Relaxed point defects in Ag2Te3O8 (P-1)

Each is one defect in a periodic cell, named by the atoms that it adds and removes. Nearby atoms may have rearranged, and its site needn't be the most stable one. Unless it was free, the lattice is the bulk crystal's, which may come from another functional.

One Ag vacancy (Ag11O48Te18, charge -1), loosely relaxed in r2SCAN:
77
Lattice="3.5042 -6.3289 -7.1632 7.1426 -1.59 7.1634 -2.2932 -9.5056 7.1619" pbc="T T T"
O 3.908 -6.127 -5.247
Te 3.727 -7.122 -3.582
O 5.551 -6.913 -3.29
O 3.282 -5.38 -2.768
O 3.542 -8.12 -1.92
O 2.783 -12.577 -1.356
O 1.458 -4.326 -1.171
Te 3.504 -4.438 -1.065
O 5.699 -7.508 -0.281
O 4.417 -9.843 -0.077
Te 3.899 -7.912 0.008
O 3.368 -5.987 0.029
O 0.572 -1.932 -0.032
O 2.114 -8.322 0.337
O 8.893 -8.323 0.276
Te 4.433 -11.375 1.067
O 6.47 -11.367 1.085
Te 0.438 -3.481 1.061
O 2.487 -3.593 1.169
O 5.086 -3.285 1.321
O 2.374 -11.176 1.351
Ag 0.146 -6.873 1.539
Ag 6.807 -6.873 1.534
O 4.224 -7.659 1.94
Te 7.691 -10.076 2.109
Te 0.999 -10.183 2.181
Te 3.733 -2.293 2.19
Ag 0.214 -13.491 2.474
Ag 2.942 -5.565 2.513
O 4.692 -10.337 2.696
O 0.661 -2.536 2.764
O 9.045 -8.924 3.289
O 2.334 -9.016 3.352
O 4.753 -14.238 3.485
O 0.808 -6.093 3.494
O 7.504 -6.077 3.474
Ag 6.122 -12.64 3.583
Te 4.165 -8.699 3.603
O 0.843 -11.328 3.665
O 7.539 -11.111 3.666
O 3.582 -3.431 3.687
O -0.683 -8.405 3.805
O 5.99 -8.338 3.805
O 3.672 -6.985 4.437
O 7.609 -15.003 4.464
Ag 8.145 -3.942 4.649
Ag 1.438 -3.929 4.685
Te 4.601 -15.253 5.048
Te 0.655 -7.241 4.977
Te 7.349 -7.213 4.971
O 4.061 -9.699 5.241
Ag 1.506 -10.547 5.619
Ag 4.281 -2.636 5.627
Ag 8.005 -10.347 5.69
O 6 -6.22 5.844
O 3.246 -14.214 5.861
O 1.87 -5.922 6.039
O 5.828 -13.977 6.074
Te 7.862 -13.967 6.092
Te 3.912 -6.04 6.149
O -0.463 -9.103 6.818
O 6.184 -9.04 6.865
O 4.976 -11.416 7.114
O 7.883 -15.498 7.237
Te -2.247 -9.51 7.15
Te 4.396 -9.506 7.16
O 3.815 -7.597 7.211
O 2.61 -9.973 7.457
Te 4.881 -12.977 8.175
O 6.924 -13.088 8.286
O 5.545 -4.796 8.468
Ag 0.787 -8.676 8.628
O 4.734 -9.314 9.079
O 5.121 -12.026 9.884
O 2.803 -10.672 10.517
Te 4.628 -10.311 10.72
O 4.569 -11.352 12.382

One Ag vacancy (Ag11O48Te18, charge -3), loosely relaxed in r2SCAN:
77
Lattice="3.5042 -6.3289 -7.1632 7.1426 -1.59 7.1634 -2.2932 -9.5056 7.1619" pbc="T T T"
O 3.901 -5.954 -5.361
Te 3.725 -7.123 -3.587
O 5.766 -6.99 -3.247
O 3.313 -5.187 -2.783
O 3.552 -8.275 -1.809
O 2.788 -12.556 -1.406
O 5.561 -4.799 -1.261
O 1.46 -4.254 -1.185
Te 3.538 -4.41 -1.059
O 5.688 -7.528 -0.219
O 4.452 -9.881 0.025
Te 3.881 -7.958 0.033
O 3.308 -6.034 -0.045
O 0.64 -1.879 0.046
O 8.906 -8.304 0.215
O 2.088 -8.354 0.433
O 6.44 -11.523 1.071
Te 4.465 -11.432 1.118
Te 0.406 -3.504 1.059
O 2.489 -3.665 1.175
O 5.097 -3.311 1.31
O 2.366 -11.199 1.403
Ag 0.193 -6.876 1.504
Ag 6.784 -6.825 1.548
O 4.201 -7.659 1.975
Te 1.013 -10.172 2.198
Te 7.698 -9.989 2.159
Te 3.718 -2.362 2.178
Ag 0.242 -13.478 2.439
Ag 2.959 -5.602 2.505
O 4.707 -10.378 2.749
O 0.638 -2.751 2.785
O 8.812 -8.84 3.256
O 2.345 -9.047 3.39
O 4.727 -14.219 3.485
O 0.832 -6.115 3.469
O 7.471 -6.015 3.474
Ag 6.129 -12.653 3.602
Te 4.176 -8.706 3.624
O 0.816 -11.311 3.689
O 7.56 -11.116 3.67
O 3.616 -3.492 3.687
O -0.695 -8.377 3.767
O 5.995 -8.34 3.823
O 7.596 -14.964 4.406
O 3.661 -7.017 4.488
Ag 1.406 -3.947 4.723
Ag 8.122 -3.905 4.658
Te 4.608 -15.339 4.995
Te 0.634 -7.253 4.96
Te 7.367 -7.146 4.981
O 4.067 -9.716 5.254
Ag 4.31 -2.684 5.611
Ag 1.457 -10.551 5.654
Ag 8.044 -10.335 5.696
O 5.989 -6.194 5.85
Te 7.829 -13.911 6.034
O 1.846 -5.939 6.032
O 5.858 -13.817 6.089
Te 3.863 -6.017 6.21
O -0.433 -9.068 6.724
O 6.183 -9.039 6.858
O 7.844 -15.458 7.129
O 4.976 -11.405 7.088
Te -2.227 -9.461 7.125
Te 4.395 -9.506 7.16
O 3.815 -7.606 7.232
O 2.609 -9.973 7.461
Te 4.928 -12.991 8.114
O 6.944 -13.074 8.292
O 5.529 -4.706 8.426
Ag 0.749 -8.685 8.631
O 4.727 -9.299 9.065
O 5.131 -11.997 9.835
O 2.798 -10.671 10.495
Te 4.616 -10.306 10.696
O 4.591 -11.352 12.347

One Te vacancy (Ag12O48Te17, charge -2, atomic moments summing to 1.9 μB), loosely relaxed in r2SCAN:
77
Lattice="3.5042 -6.3289 -7.1632 7.1426 -1.59 7.1634 -2.2932 -9.5056 7.1619" pbc="T T T"
O 3.769 -6.156 -5.249
Te 3.796 -7.18 -3.598
O 5.611 -6.857 -3.393
O 3.232 -5.475 -2.794
O 3.693 -8.217 -1.933
O 5.479 -4.884 -1.308
O 1.469 -4.343 -1.241
Te 3.539 -4.512 -1.131
O 3.028 -12.298 -0.828
O 5.687 -7.603 -0.176
O 4.364 -9.919 -0.055
O 0.694 -1.935 -0.053
Te 3.872 -7.972 0
O 3.304 -6.074 -0.04
O 8.899 -8.67 0.2
O 2.085 -8.437 0.252
Te 4.072 -11.58 0.806
Te 0.545 -3.509 1.012
O 2.573 -3.689 1.113
O 6.72 -11.724 1.18
Ag 3.967 -14.865 1.643
O 2.327 -11.321 1.59
Ag 6.598 -6.872 1.629
Ag 0.083 -6.687 1.718
O 4.043 -7.644 1.937
Te 7.722 -10.273 2.097
Te 3.788 -2.283 2.087
Te 0.918 -10.244 2.319
Ag 2.863 -5.588 2.533
Ag 7.142 -13.403 2.707
O 4.693 -10.33 2.697
O 0.817 -2.551 2.701
O 9.108 -9.125 3.355
O 7.609 -6.082 3.417
O 4.733 -13.971 3.48
O 2.328 -9.096 3.521
Te 4.176 -8.711 3.575
O 3.666 -3.476 3.563
O 7.509 -11.306 3.689
O 6.002 -8.212 3.67
O 0.687 -5.921 3.703
O 0.697 -11.273 3.855
O -0.776 -8.146 3.95
O 7.366 -14.939 4.358
Ag 5.176 -11.827 4.42
O 3.674 -7.001 4.469
Ag 7.876 -3.959 4.506
Ag 1.631 -3.849 4.721
Te 7.407 -7.234 4.966
Te 4.83 -14.998 5.064
O 4.34 -9.705 5.245
Te 0.554 -7.113 5.151
Ag 4.431 -2.829 5.489
Ag 8.172 -10.528 5.581
Ag 1.577 -10.479 5.694
O 6.065 -6.177 5.747
O 5.529 -13.432 5.991
O 1.99 -5.851 6.11
Te 3.96 -5.981 6.189
O -0.485 -9.063 6.892
O 6.307 -8.861 6.952
Te 7.123 -1.61 7.116
O 7.712 -15.674 7.166
O 5.261 -11.249 7.189
Te 4.533 -9.434 7.172
O 3.852 -7.602 7.157
O 2.768 -9.987 7.423
Te 4.992 -12.919 8.059
O 2.863 -12.723 8.345
O 6.926 -13.146 8.437
O 5.692 -4.939 8.584
Ag 6.977 -15.387 9.109
O 4.71 -9.14 9.091
O 5.191 -11.786 9.836
O 2.752 -10.724 10.466
Te 4.545 -10.183 10.761
O 4.577 -11.36 12.346

One Te vacancy (Ag12O48Te17, charge -4), loosely relaxed in r2SCAN:
77
Lattice="3.5042 -6.3289 -7.1632 7.1426 -1.59 7.1634 -2.2932 -9.5056 7.1619" pbc="T T T"
O 3.894 -6.232 -5.263
Te 3.832 -7.2 -3.609
O 5.64 -6.957 -3.356
O 3.325 -5.443 -2.823
O 3.658 -8.205 -1.926
O 5.544 -4.872 -1.303
O 1.517 -4.336 -1.266
Te 3.624 -4.511 -1.144
O 3.023 -12.303 -0.806
O 5.723 -7.643 -0.208
O 4.364 -9.916 -0.088
O 3.357 -6.065 -0.059
Te 3.905 -7.961 -0.003
Te 10.58 -7.9 -0.027
O 0.685 -1.936 -0.045
O 8.877 -8.713 0.233
O 2.115 -8.404 0.281
Te 4.138 -11.519 0.877
Te 0.511 -3.522 0.981
O 6.64 -11.533 1.059
O 2.528 -3.745 1.121
O 5.12 -3.274 1.173
Ag 6.867 -6.94 1.513
Ag 4.027 -14.897 1.611
O 2.339 -11.223 1.552
Ag 0.008 -6.705 1.741
O 4.094 -7.621 1.932
Te 7.724 -10.207 2.081
Te 3.754 -2.364 2.088
Ag 0.112 -13.576 2.216
Te 0.935 -10.142 2.272
Ag 2.782 -5.649 2.523
Ag 7.059 -13.403 2.658
O 4.674 -10.307 2.659
O 0.76 -2.616 2.71
O 9.139 -9.067 3.328
O 7.565 -6.075 3.436
O 4.766 -14.002 3.511
O 2.336 -9.03 3.485
O 7.526 -11.255 3.642
Te 4.188 -8.683 3.57
O 3.63 -3.545 3.572
O 6.012 -8.271 3.714
O 0.646 -5.952 3.718
O 0.727 -11.249 3.767
O -0.847 -8.125 3.976
O 7.263 -15.03 4.383
Ag 5.351 -11.778 4.512
O 3.706 -6.986 4.469
Ag 7.932 -3.948 4.537
Ag 1.562 -3.884 4.705
Te 7.428 -7.202 4.956
Te 4.941 -15.031 5.068
O 4.252 -9.678 5.246
Te 0.504 -7.13 5.195
Ag 4.333 -2.811 5.522
Ag 8.119 -10.493 5.612
Ag 1.492 -10.463 5.671
O 6.086 -6.2 5.815
O 5.626 -13.52 6.067
O 1.985 -5.887 6.099
Te 3.951 -5.95 6.193
O -0.524 -9.048 6.842
O 6.258 -8.945 6.982
O 5.063 -11.304 7.117
O 7.614 -15.706 7.213
Te 4.46 -9.439 7.18
O 3.885 -7.551 7.218
O 2.667 -9.904 7.412
Te 5.047 -12.968 8.044
O 6.978 -12.973 8.304
O 5.642 -4.944 8.553
O 4.664 -9.21 9.098
O 5.201 -11.801 9.84
O 2.723 -10.808 10.452
Te 4.5 -10.241 10.777
O 4.527 -11.405 12.357

One Te vacancy (Ag12O48Te17, charge -6), loosely relaxed in r2SCAN:
77
Lattice="3.5042 -6.3289 -7.1632 7.1426 -1.59 7.1634 -2.2932 -9.5056 7.1619" pbc="T T T"
O 3.866 -6.259 -5.272
Te 3.815 -7.206 -3.621
O 5.622 -6.914 -3.392
O 3.296 -5.417 -2.868
O 3.713 -8.229 -1.95
O 1.535 -4.214 -1.287
Te 3.543 -4.419 -1.194
O 2.901 -12.205 -1.134
O 5.804 -7.528 -0.363
O 3.328 -6.015 -0.175
O 0.61 -1.925 -0.07
Te 3.997 -7.883 -0.021
Te 10.501 -7.888 -0.023
O 4.572 -9.811 0.088
O 8.813 -8.735 0.264
O 2.215 -8.383 0.253
Te 0.508 -3.529 0.922
Te 4.314 -11.41 1.095
O 2.494 -3.701 1.09
O 5.071 -3.287 1.203
O 6.484 -11.615 1.253
Ag 7.007 -6.989 1.433
Ag 3.991 -14.848 1.574
O 2.377 -11.102 1.552
Ag 0.039 -6.775 1.648
O 4.241 -7.481 1.811
Te 3.749 -2.313 2.087
Te 7.701 -10.27 2.157
Te 0.959 -10.079 2.343
Ag 0.351 -13.491 2.372
Ag 2.835 -5.608 2.434
Ag 7.093 -13.458 2.702
O 0.717 -2.61 2.674
O 4.692 -10.524 2.771
O 9.121 -9.086 3.347
O 7.588 -6.161 3.412
O 4.783 -13.99 3.483
O 2.121 -9.002 3.508
Te 4.192 -8.659 3.617
O 0.714 -6 3.551
O 3.558 -3.472 3.579
O 7.61 -11.327 3.717
O 0.727 -11.27 3.792
O 6.242 -8.441 3.815
O -0.829 -8.214 3.927
O 7.306 -15.05 4.412
O 3.845 -6.623 4.364
Ag 7.89 -3.991 4.483
Ag 5.478 -11.788 4.68
Ag 1.455 -3.93 4.692
Te 7.429 -7.31 4.915
Te 4.859 -15.025 5.052
Te 0.473 -7.048 5.134
O 4.192 -9.87 5.335
Ag 4.228 -2.779 5.546
Ag 8.263 -10.627 5.661
Ag 1.459 -10.427 5.701
O 3.217 -14.294 5.756
O 6.113 -6.269 5.826
O 2.014 -5.808 6.034
O 5.615 -13.567 6.106
Te 3.984 -5.93 6.119
O -0.614 -9.022 6.845
O 6.21 -8.967 6.966
O 3.788 -7.616 7.043
Te 4.419 -9.492 7.189
O 7.481 -15.726 7.3
O 5.111 -11.341 7.252
O 2.62 -9.943 7.503
Te 5.068 -13.046 8.091
O 6.936 -13.1 8.389
O 5.568 -5 8.555
O 4.644 -9.21 9.099
O 5.109 -11.882 9.91
O 2.694 -10.76 10.443
Te 4.499 -10.256 10.783
O 4.437 -11.399 12.379

One Te vacancy (Ag12O48Te17, charge -3, atomic moments summing to 0.9 μB), loosely relaxed in r2SCAN:
77
Lattice="3.5042 -6.3289 -7.1632 7.1426 -1.59 7.1634 -2.2932 -9.5056 7.1619" pbc="T T T"
O 3.839 -6.195 -5.252
Te 3.81 -7.188 -3.6
O 5.622 -6.902 -3.359
O 3.253 -5.47 -2.804
O 3.668 -8.217 -1.928
O 5.488 -4.885 -1.308
O 1.485 -4.347 -1.243
Te 3.547 -4.513 -1.138
O 3.03 -12.299 -0.814
O 5.69 -7.612 -0.184
O 4.355 -9.915 -0.067
O 0.7 -1.944 -0.051
Te 3.873 -7.966 -0.002
O 3.312 -6.07 -0.043
O 8.906 -8.691 0.215
O 2.085 -8.424 0.265
Te 4.084 -11.557 0.831
Te 0.541 -3.518 1.004
O 6.699 -11.67 1.149
O 2.567 -3.704 1.112
O 5.153 -3.233 1.176
Ag 3.993 -14.89 1.634
O 2.329 -11.275 1.575
Ag 6.642 -6.862 1.603
Ag 0.06 -6.689 1.729
O 4.05 -7.629 1.934
Te 7.726 -10.254 2.092
Te 3.792 -2.308 2.089
Te 0.908 -10.205 2.3
Ag 2.835 -5.602 2.533
Ag 7.105 -13.414 2.697
O 4.682 -10.308 2.677
O 0.802 -2.578 2.709
O 9.121 -9.107 3.339
O 7.571 -6.068 3.446
O 4.744 -14.004 3.495
O 2.326 -9.069 3.516
Te 4.174 -8.696 3.575
O 3.669 -3.495 3.567
O 7.516 -11.287 3.676
O 6.001 -8.223 3.679
O 0.672 -5.924 3.714
O 0.699 -11.266 3.817
O -0.782 -8.14 3.962
O 7.358 -14.965 4.37
Ag 5.226 -11.814 4.431
O 3.686 -6.988 4.473
Ag 7.88 -3.96 4.51
Ag 1.62 -3.85 4.716
Te 7.405 -7.232 4.968
Te 4.844 -15.021 5.074
O 4.31 -9.688 5.245
Te 0.551 -7.113 5.169
Ag 4.393 -2.811 5.512
Ag 8.156 -10.525 5.594
Ag 1.547 -10.48 5.683
O 6.073 -6.195 5.787
O 5.545 -13.469 6.022
O 1.991 -5.846 6.109
Te 3.958 -5.968 6.203
O -0.477 -9.073 6.876
O 6.29 -8.878 6.963
Te 7.119 -1.598 7.121
O 7.713 -15.689 7.153
O 5.207 -11.26 7.152
Te 4.51 -9.434 7.173
O 3.849 -7.589 7.179
O 2.737 -9.968 7.417
Te 5.028 -12.936 8.038
O 6.959 -13.065 8.351
O 5.681 -4.945 8.579
O 4.7 -9.158 9.093
Ag 6.995 -15.345 9.165
O 5.216 -11.778 9.825
O 2.756 -10.747 10.459
Te 4.545 -10.203 10.768
O 4.586 -11.39 12.341

One O vacancy (Ag12O47Te18, charge +2), loosely relaxed in r2SCAN:
77
Lattice="3.5042 -6.3289 -7.1632 7.1426 -1.59 7.1634 -2.2932 -9.5056 7.1619" pbc="T T T"
O 3.816 -5.983 -5.226
Te 3.753 -6.996 -3.584
O 5.646 -6.518 -3.365
O 3.205 -5.359 -2.689
O 3.87 -8.046 -1.942
Te 6.712 -6.076 -1.667
O 2.734 -12.559 -1.328
O 5.52 -4.74 -1.22
Te 3.395 -4.393 -0.966
O 1.408 -4.343 -1.042
O 5.802 -7.349 -0.262
O 4.622 -9.742 -0.029
Te 3.927 -7.878 0.003
O 0.569 -1.897 -0.034
O 3.376 -5.988 0.088
O 2.161 -8.362 0.23
O 8.868 -8.385 0.304
Te 4.416 -11.344 1.025
O 2.558 -3.605 1.148
Te 0.452 -3.421 1.099
O 6.489 -11.503 1.192
O 2.383 -11.117 1.253
O 5.113 -3.281 1.362
Ag 0.099 -6.875 1.526
Ag 6.915 -6.883 1.647
O 4.317 -7.677 1.891
Te 0.986 -10.16 2.116
Te 7.688 -10.158 2.209
Te 3.737 -2.328 2.24
Ag 0.136 -13.439 2.458
Ag 7.058 -13.423 2.492
Ag 2.831 -5.615 2.506
O 4.662 -10.42 2.737
O 0.858 -2.326 2.716
O 2.348 -8.981 3.295
O 9.091 -9.043 3.417
O 0.728 -6.092 3.494
O 0.857 -11.319 3.589
Te 4.171 -8.709 3.575
O 7.508 -6.059 3.583
O 7.486 -11.29 3.705
O 3.586 -3.47 3.726
O -0.697 -8.434 3.793
O 6.003 -8.374 3.798
O 7.697 -14.863 4.283
O 3.676 -6.996 4.4
Ag 1.309 -3.967 4.606
Ag 5.449 -11.942 4.673
Ag 8.208 -3.917 4.693
Te 0.599 -7.237 4.983
Te 7.32 -7.249 5.03
O 4.084 -9.758 5.198
Ag 1.505 -10.556 5.546
Ag 8.191 -10.52 5.624
Ag 4.445 -2.851 5.628
O 5.744 -13.996 5.799
O 5.962 -6.253 5.888
Te 7.834 -13.96 6.009
O 1.85 -5.913 6.007
Te 3.905 -6.041 6.09
O 6.172 -9.089 6.843
O -0.529 -9.016 6.849
Te 8.349 -17.389 7.146
O 7.702 -15.507 7.116
O 4.902 -11.455 7.073
Te 4.378 -9.519 7.124
O 3.801 -7.6 7.188
O 2.581 -9.969 7.402
O 6.896 -13.065 8.234
Te 4.841 -12.978 8.223
Ag 0.899 -8.92 8.607
O 5.584 -4.842 8.598
O 4.69 -9.314 9.044
O 5.102 -12.022 9.891
O 2.773 -10.573 10.507
Te 4.615 -10.305 10.717
O 4.507 -11.316 12.385

One O vacancy (Ag12O47Te18, charge -2), loosely relaxed in r2SCAN:
77
Lattice="3.5042 -6.3289 -7.1632 7.1426 -1.59 7.1634 -2.2932 -9.5056 7.1619" pbc="T T T"
O 3.779 -6.076 -5.247
Te 3.745 -7.111 -3.592
O 5.571 -6.792 -3.395
O 3.263 -5.414 -2.719
O 3.683 -8.141 -1.935
O 2.829 -12.608 -1.34
O 1.454 -4.327 -1.16
Te 3.494 -4.422 -1.033
O 5.729 -7.5 -0.26
O 0.562 -1.897 -0.084
O 4.459 -9.832 -0.022
Te 3.933 -7.914 0.017
O 3.422 -5.98 0.058
O 8.869 -8.315 0.242
O 2.145 -8.315 0.281
Te 0.498 -3.466 1
Te 4.424 -11.383 1.063
O 6.46 -11.398 1.132
O 2.482 -3.62 1.096
O 2.37 -11.185 1.323
O 5.097 -3.3 1.345
Ag 0.151 -6.924 1.517
Ag 6.836 -6.896 1.533
O 4.228 -7.697 1.966
Te 0.973 -10.25 2.191
Te 7.705 -10.165 2.212
Te 3.783 -2.231 2.222
Ag 7.012 -13.497 2.439
Ag 0.169 -13.531 2.46
Ag 2.937 -5.547 2.518
O 0.712 -2.487 2.701
O 4.643 -10.425 2.773
O 2.338 -9.057 3.418
O 9.059 -9.018 3.377
O 4.794 -13.966 3.463
O 0.802 -6.194 3.453
O 7.511 -6.128 3.473
Te 4.156 -8.702 3.643
O 0.874 -11.421 3.658
O 7.572 -11.375 3.651
O 3.534 -3.436 3.662
O 5.992 -8.391 3.824
O -0.508 -8.529 3.917
O 7.711 -14.788 4.359
O 3.674 -6.979 4.454
Ag 1.377 -3.944 4.621
Ag 5.356 -11.829 4.725
Ag 8.097 -3.968 4.679
Te 4.657 -15.116 4.949
Te 0.667 -7.335 4.961
Te 7.338 -7.238 4.993
O 4.139 -9.706 5.319
Ag 1.477 -10.663 5.61
Ag 4.271 -2.624 5.59
Ag 7.802 -10.447 5.711
O 3.276 -14.152 5.817
O 6.015 -6.206 5.825
Te 7.94 -13.894 6.05
O 5.875 -13.843 5.983
O 1.898 -5.776 6.002
Te 3.876 -5.911 6.124
O -0.492 -9.055 6.88
O 6.324 -9.101 6.871
O 7.811 -15.465 7.145
Te -2.281 -9.461 7.127
O 4.937 -11.516 7.154
O 3.806 -7.436 7.237
Te 4.381 -9.493 7.294
O 2.448 -9.978 7.378
Te 4.85 -13.07 8.237
O 6.933 -13.126 8.307
O 5.535 -4.792 8.463
Ag 0.953 -8.58 8.591
O 5.099 -12.231 9.962
O 2.69 -10.686 10.564
Te 4.676 -10.31 10.646
O 4.543 -11.247 12.344

One O vacancy (Ag12O47Te18, charge -4), loosely relaxed in r2SCAN:
77
Lattice="3.5042 -6.3289 -7.1632 7.1426 -1.59 7.1634 -2.2932 -9.5056 7.1619" pbc="T T T"
O 3.833 -5.821 -5.372
Te 3.755 -7.108 -3.597
O 5.763 -6.789 -3.329
O 3.305 -5.335 -2.701
O 3.629 -8.209 -1.834
O 2.815 -12.586 -1.436
O 1.489 -4.232 -1.237
Te 3.526 -4.425 -1.005
O 5.708 -7.513 -0.205
Te 1.261 -15.714 -0.045
O 4.509 -9.865 0.044
Te 3.912 -7.963 0.04
O 3.337 -6.04 0.025
O 0.672 -1.813 0.053
O 8.912 -8.295 0.196
O 2.139 -8.409 0.397
Te 0.46 -3.51 0.996
O 6.437 -11.524 1.111
Te 4.462 -11.435 1.092
O 2.495 -3.72 1.068
O 2.376 -11.212 1.363
O 5.099 -3.345 1.366
Ag 0.055 -6.872 1.528
Ag 6.796 -6.866 1.548
O 4.207 -7.708 1.991
Te 1.006 -10.227 2.19
Te 3.738 -2.338 2.236
Te 7.713 -10.055 2.253
Ag 0.19 -13.507 2.451
Ag 6.965 -13.463 2.466
Ag 2.895 -5.614 2.494
O 0.693 -2.841 2.741
O 4.67 -10.436 2.794
O 8.818 -8.939 3.406
O 0.812 -6.24 3.426
O 7.508 -6.067 3.437
O 4.806 -13.992 3.469
O 2.359 -9.109 3.468
O 0.859 -11.403 3.659
O 7.549 -11.308 3.658
Te 4.172 -8.706 3.669
O 3.536 -3.526 3.696
O -0.537 -8.51 3.827
O 5.999 -8.362 3.82
O 7.663 -14.753 4.305
O 3.66 -7 4.484
Ag 1.257 -4.011 4.648
Ag 5.405 -11.802 4.711
Ag 8.134 -3.872 4.72
Te 4.662 -15.194 4.924
Te 0.624 -7.378 4.943
Te 7.362 -7.152 4.982
O 4.177 -9.727 5.332
Ag 1.538 -10.715 5.597
Ag 4.337 -2.686 5.586
Ag 7.974 -10.367 5.732
O 6.008 -6.125 5.768
O 3.319 -14.231 5.884
Te 7.891 -13.827 5.984
O 5.906 -13.696 6.003
O 1.868 -5.815 6.007
Te 3.826 -5.901 6.162
O -0.461 -8.969 6.741
O 6.314 -9.076 6.876
O 7.754 -15.418 7.011
O 4.909 -11.5 7.159
O 3.835 -7.455 7.232
Te 4.382 -9.487 7.314
O 2.444 -9.97 7.363
Te 4.902 -13.078 8.189
O 6.948 -13.09 8.303
O 5.52 -4.704 8.444
Ag 0.86 -8.63 8.6
O 5.111 -12.22 9.931
O 2.672 -10.774 10.578
Te 4.627 -10.33 10.606
O 4.574 -11.25 12.319

One O vacancy (Ag12O47Te18, charge -1, atomic moments summing to 0.9 μB), loosely relaxed in r2SCAN:
77
Lattice="3.5042 -6.3289 -7.1632 7.1426 -1.59 7.1634 -2.2932 -9.5056 7.1619" pbc="T T T"
O 3.816 -6.087 -5.268
Te 3.744 -7.116 -3.605
O 5.57 -6.811 -3.38
O 3.271 -5.409 -2.744
O 3.652 -8.146 -1.944
O 2.826 -12.585 -1.349
O 1.457 -4.322 -1.193
Te 3.509 -4.433 -1.056
O 5.721 -7.507 -0.278
O 0.569 -1.9 -0.095
O 4.459 -9.846 -0.029
Te 3.929 -7.922 0
O 3.4 -5.989 0.033
O 8.883 -8.318 0.226
O 2.138 -8.325 0.289
Te 0.492 -3.465 1.002
Te 4.411 -11.397 1.066
O 2.48 -3.611 1.103
O 6.463 -11.443 1.152
O 2.363 -11.2 1.335
O 5.09 -3.285 1.353
Ag 0.184 -6.892 1.544
Ag 6.842 -6.906 1.511
O 4.221 -7.695 1.954
Te 0.974 -10.25 2.2
Te 7.698 -10.155 2.192
Te 3.758 -2.256 2.246
Ag 0.206 -13.521 2.451
Ag 6.988 -13.466 2.476
Ag 2.978 -5.56 2.495
O 0.709 -2.492 2.699
O 4.647 -10.426 2.764
O 9.054 -8.995 3.346
O 2.344 -9.063 3.428
O 7.514 -6.117 3.448
O 4.798 -14.001 3.481
O 0.835 -6.128 3.473
Te 4.162 -8.707 3.621
O 0.861 -11.39 3.687
O 7.557 -11.316 3.671
O 3.524 -3.459 3.682
O -0.554 -8.437 3.83
O 5.993 -8.408 3.829
O 7.687 -14.798 4.356
O 3.68 -7.004 4.471
Ag 5.399 -11.862 4.698
Ag 1.375 -3.959 4.653
Ag 8.094 -3.948 4.665
Te 0.659 -7.305 4.946
Te 4.65 -15.146 4.97
Te 7.359 -7.212 4.969
O 4.145 -9.736 5.306
Ag 4.287 -2.659 5.601
Ag 1.378 -10.535 5.664
Ag 7.898 -10.409 5.707
O 3.269 -14.166 5.828
O 6.018 -6.226 5.828
O 5.866 -13.857 5.999
O 1.905 -5.857 6.041
Te 7.932 -13.899 6.052
Te 3.894 -5.96 6.145
O -0.462 -9.07 6.846
O 6.299 -9.146 6.941
O 7.845 -15.468 7.15
O 4.905 -11.52 7.131
Te -2.268 -9.469 7.106
Te 4.381 -9.525 7.23
O 3.87 -7.498 7.269
O 2.49 -9.909 7.427
Te 4.843 -13.065 8.244
O 6.922 -13.116 8.31
O 5.538 -4.804 8.475
Ag 0.795 -8.532 8.643
O 5.101 -12.184 9.946
O 2.688 -10.705 10.605
Te 4.642 -10.287 10.619
O 4.579 -11.234 12.326

One interstitial Ag atom (Ag13O48Te18, charge +1), loosely relaxed in r2SCAN:
79
Lattice="3.5042 -6.3289 -7.1632 7.1426 -1.59 7.1634 -2.2932 -9.5056 7.1619" pbc="T T T"
O 3.756 -6.059 -5.177
Te 3.695 -7.08 -3.518
O 5.527 -6.763 -3.313
O 3.175 -5.394 -2.659
O 3.618 -8.13 -1.884
O 2.769 -12.563 -1.268
O 1.369 -4.308 -1.093
Te 3.34 -4.404 -0.926
O 5.687 -7.385 -0.252
O 4.543 -9.8 -0.012
Te 3.918 -7.896 0.046
Te 10.603 -7.904 0.046
O 0.507 -1.909 0.012
O 3.287 -5.995 0.11
O 2.15 -8.409 0.347
O 8.812 -8.343 0.333
Te 4.489 -11.387 1.032
Te 0.398 -3.448 1.128
O 6.475 -11.479 1.178
O 2.502 -3.56 1.155
O 5.085 -3.228 1.356
Ag 4.106 -14.809 1.545
O 2.35 -11.246 1.496
Ag 0.135 -6.85 1.574
Ag 6.806 -6.845 1.561
O 4.222 -7.663 1.978
Te 0.971 -10.171 2.214
Te 7.676 -10.13 2.244
Te 3.724 -2.236 2.221
Ag 0.125 -13.505 2.511
Ag 6.952 -13.44 2.553
Ag 2.905 -5.531 2.561
O 4.678 -10.397 2.754
O 0.7 -2.461 2.786
O 2.316 -9.034 3.407
O 9.01 -9.009 3.406
O 4.72 -13.991 3.512
O 0.776 -6.081 3.54
O 7.472 -6.102 3.529
Te 4.145 -8.711 3.612
Ag 2.758 -12.635 3.69
O 0.831 -11.3 3.745
O 7.519 -11.283 3.72
O 3.57 -3.375 3.706
O 5.977 -8.372 3.842
O -0.713 -8.399 3.866
O 7.624 -14.893 4.462
O 3.646 -7.003 4.468
Ag 5.431 -11.798 4.739
Ag 1.447 -3.918 4.698
Ag 8.019 -3.949 4.689
Te 4.583 -15.129 5.039
Te 7.312 -7.261 5.002
Te 0.631 -7.219 5.028
O 4.088 -9.737 5.266
Ag 1.403 -10.457 5.732
Ag 8.171 -10.532 5.691
Ag 4.23 -2.621 5.667
O 3.212 -14.051 5.756
O 5.957 -6.234 5.849
O 5.819 -13.811 6.037
Te 3.94 -6.011 6.128
O 1.848 -5.898 6.083
Te 7.87 -13.931 6.152
O -0.543 -9.063 6.924
O 6.177 -9.04 6.911
O 7.744 -15.492 7.235
O 4.961 -11.397 7.179
Te 4.387 -9.48 7.207
O 3.835 -7.556 7.237
O 2.6 -9.91 7.503
Te 4.83 -12.958 8.26
O 6.884 -13.086 8.381
O 5.529 -4.821 8.558
O 4.701 -9.246 9.139
O 5.08 -11.992 9.947
O 2.769 -10.571 10.548
Te 4.599 -10.279 10.787
O 4.506 -11.313 12.436
